Relaxed point defects in In2TeS4 (I4/m)

Each is one defect in a periodic cell, named by the atoms that it adds and removes. Nearby atoms may have rearranged, and its site needn't be the most stable one. Unless it was free, the lattice is the bulk crystal's, which may come from another functional.

One In vacancy (In17S36Te9, net moment 1 μB), relaxed in r2SCAN+rVV10:
62
Lattice="-3.638 -3.638 -10.1356 -3.638 10.9141 -3.3785 3.638 10.9141 -16.8927" pbc="T T T"
S -1.34 12.373 -27.169
S -2.325 15.831 -26.962
In -3.704 14.492 -25.32
S -1.341 9.563 -23.741
Te -3.465 10.845 -23.676
S -2.265 13.27 -23.675
S -1.269 16.915 -23.694
In -0.076 10.706 -22.038
In -3.631 14.47 -21.972
In -0.08 18.23 -21.928
Te -0.005 7.236 -20.261
S 1.325 9.563 -20.287
S -1.23 12.149 -20.319
Te 0.06 14.527 -20.267
S -2.358 15.823 -20.315
S -1.341 4.873 -20.248
S -2.379 8.565 -20.229
S -1.306 19.494 -20.202
In -3.727 7.268 -18.593
In 0.102 10.931 -18.59
In -3.639 14.552 -18.599
In 0.044 18.177 -18.591
S -1.313 2.306 -16.883
Te -3.664 3.657 -16.853
S -2.403 6.012 -16.888
S -5.005 8.581 -16.927
S -1.23 9.617 -16.921
Te -3.623 10.935 -16.929
S 1.299 12.304 -16.871
S -2.345 13.279 -16.883
S -1.29 16.861 -16.927
In -3.711 7.356 -15.197
In 0.04 10.909 -15.218
S -2.348 1.256 -13.568
S -1.346 4.908 -13.539
S -4.926 5.973 -13.502
Te -0.002 7.277 -13.52
S -2.353 8.598 -13.5
S -5.789 9.601 -13.493
S 1.312 9.616 -13.491
S -1.305 12.197 -13.541
In -0.024 3.676 -11.82
In -3.569 7.191 -11.832
In 0.021 10.961 -11.836
In -3.476 0.043 -11.671
Te -3.929 10.936 -10.812
S -2.42 13.148 -10.264
S 1.204 5.039 -10.183
S -4.974 8.636 -10.215
S -1.467 9.701 -10.187
S -1.315 2.321 -10.106
S -2.327 6.034 -10.067
Te -3.536 -3.396 -10.005
Te -3.726 3.458 -9.797
In 0.01 3.787 -8.469
In -3.611 7.391 -8.443
S -1.325 4.883 -6.693
S -2.37 8.638 -6.702
S -2.014 1.255 -6.366
In -0.051 3.47 -5.045
S -2.323 6.004 -3.428
S -1.242 2.352 -3.171
